Relaxed structures: KCuH2

In KCuH2, one Cu atom in 8 was replaced by Mg or Ag. All runs used one cell of 32 atoms, in which the atoms and the lattice relaxed.

KCuH2 (C2/m), relaxed in HSE06:
{"group": "C2/m", "cell": {"a": 11.201, "b": 4.683, "c": 5.694, "beta": 120.42}, "sites": [["Cu", "4g", 0, 0.2502, 0], ["H", "4i", 0.0023, 0.5, 0.7811], ["H", "4i", 0.1312, 0, 0.1329], ["K", "4i", 0.1796, 0, 0.6804]]}

Mg substituting for Cu in KCuH2 (C2/m), 1 in 8, relaxed in PBEsol:
32
Lattice="-2.8047 -4.6936 4.9276 2.8047 -4.6936 -4.9276 8.5019 4.6936 4.8766" pbc="T T T"
K 2.993 -4.637 -1.536
H 0.661 -7.178 -1.041
H 0.67 -2.486 -1.035
H 4.489 -2.383 -0.655
Cu 0 -8.348 0
Cu 0 -6.001 0
Cu 0 -3.654 0
Cu 5.653 -3.364 -0.025
Cu 0 -1.309 0
Mg 5.653 -0.968 -0.025
H 1.067 -4.825 0.626
H 6.817 -2.383 0.604
H 1.056 -0.133 0.644
H 5.004 -4.503 1.03
H 4.896 0.451 1.056
K 2.714 -7.21 1.411
K 2.605 -2.54 1.629
K 8.619 -0.087 1.654
K -0.118 -4.78 3.223
K 5.897 2.154 3.248
K 5.788 -2.517 3.465
H 3.606 -4.243 3.821
H 3.498 0.191 3.846
H 7.445 -4.826 4.233
H 1.785 -2.146 4.265
H 7.434 -0.132 4.251
Cu 2.849 -3.282 4.902
Cu 2.849 -0.977 4.902
H 3.912 -2.146 5.539
H 7.841 -2.485 5.917
H 7.831 2.207 5.911
K 5.509 0.057 6.412

Mg substituting for Cu in KCuH2 (C2/m), 1 in 8, relaxed in r2SCAN:
32
Lattice="-2.8361 -4.7021 4.9772 2.8361 -4.7021 -4.9772 8.5515 4.7021 4.8997" pbc="T T T"
K 3.02 -4.634 -1.562
H 0.646 -7.206 -1.054
H 0.659 -2.505 -1.046
H 4.534 -2.355 -0.665
Cu 0 -8.378 0
Cu 0 -6.025 0
Cu 0 -3.675 0
Cu 5.694 -3.351 -0.039
Cu 0 -1.324 0
Mg 5.694 -0.954 -0.039
H 1.076 -4.847 0.623
H 6.853 -2.355 0.588
H 1.067 -0.146 0.639
H 5.047 -4.492 1.02
H 4.936 0.452 1.031
K 2.735 -7.234 1.411
K 2.624 -2.554 1.64
K 8.687 -0.094 1.659
K -0.135 -4.796 3.241
K 5.927 2.148 3.26
K 5.816 -2.532 3.489
H 3.615 -4.25 3.869
H 3.504 0.21 3.88
H 7.485 -4.848 4.261
H 1.795 -2.137 4.293
H 7.475 -0.145 4.277
Cu 2.858 -3.273 4.938
Cu 2.858 -0.963 4.938
H 3.92 -2.137 5.584
H 7.892 2.197 5.946
H 7.906 -2.504 5.954
K 5.532 0.068 6.462

Ag substituting for Cu in KCuH2 (C2/m), 1 in 8, relaxed in PBEsol:
32
Lattice="-2.7768 -4.6973 4.8854 2.7768 -4.6973 -4.8854 8.3245 4.6973 4.7833" pbc="T T T"
K 2.885 -4.714 -1.571
H 0.667 -7.11 -1.035
H 0.644 -2.412 -1.05
H 4.42 -2.48 -0.725
Cu 5.551 -3.523 -0.051
Ag 5.551 -1.096 -0.051
Cu 0 -8.281 0
Cu 0 -5.934 0
Cu 0 -3.583 0
Cu 0 -1.237 0
H 1.053 -4.758 0.644
H 6.682 -2.48 0.623
H 1.057 -0.061 0.638
H 4.891 -4.656 1.015
H 4.864 0.294 1.07
K 2.673 -7.103 1.512
K 2.66 -2.416 1.535
K 8.264 0.055 1.49
K 5.665 2.281 3.248
K 0.06 -4.643 3.293
K 5.652 -2.405 3.271
H 3.46 -4.403 3.714
H 3.433 0.041 3.769
H 7.267 -4.758 4.146
H 7.271 -0.06 4.139
H 1.694 -2.247 4.188
Cu 2.774 -3.373 4.834
Cu 2.774 -1.099 4.834
H 3.853 -2.247 5.481
H 7.658 -2.412 5.818
H 7.68 2.285 5.833
K 5.44 -0.017 6.354
